Relaxed point defects in IrIn3 (Cmcm)

Each is one defect in a periodic cell, named by the atoms that it adds and removes. Nearby atoms may have rearranged, and its site needn't be the most stable one. Unless it was free, the lattice is the bulk crystal's, which may come from another functional.

One interstitial H atom (HIn24Ir8), relaxed in r2SCAN with the lattice free:
33
Lattice="-8.0293 0 0 4.0147 -0.0316 -8.7416 -8.0293 -9.5823 8.7069" pbc="T T T"
In -4.054 -0.644 -6.533
In -0.04 -0.641 -6.537
In -4.054 -3.447 -4.774
In -0.04 -3.424 -4.759
In -6.055 -1.409 -3.928
In -2.054 -1.409 -3.928
Ir -6.088 -7.023 -2.176
Ir -2.021 -7.023 -2.176
In -6.086 -4.23 -2.16
In -2.022 -4.23 -2.16
Ir -4.054 -2.192 -2.167
Ir -0.04 -2.194 -2.169
In -4.054 -6.218 -0.466
In -8.069 -6.193 -0.443
In -6.076 -1.397 -0.424
In -2.033 -1.397 -0.424
In -10.081 -8.241 0.428
In -6.057 -8.241 0.428
In -4.054 -3.383 0.409
In -8.069 -3.43 0.46
In -10.246 -5.378 2.129
In -5.892 -5.378 2.129
Ir -12.084 -7.454 2.176
Ir -8.069 -7.394 2.151
Ir -10.077 -2.65 2.201
Ir -6.061 -2.65 2.201
H -8.069 -5.869 2.676
In -10.06 -8.202 3.934
In -6.078 -8.202 3.934
In -12.084 -6.193 4.802
In -8.069 -6.156 4.954
In -8.069 -9.021 6.538
In -12.084 -9.026 6.553
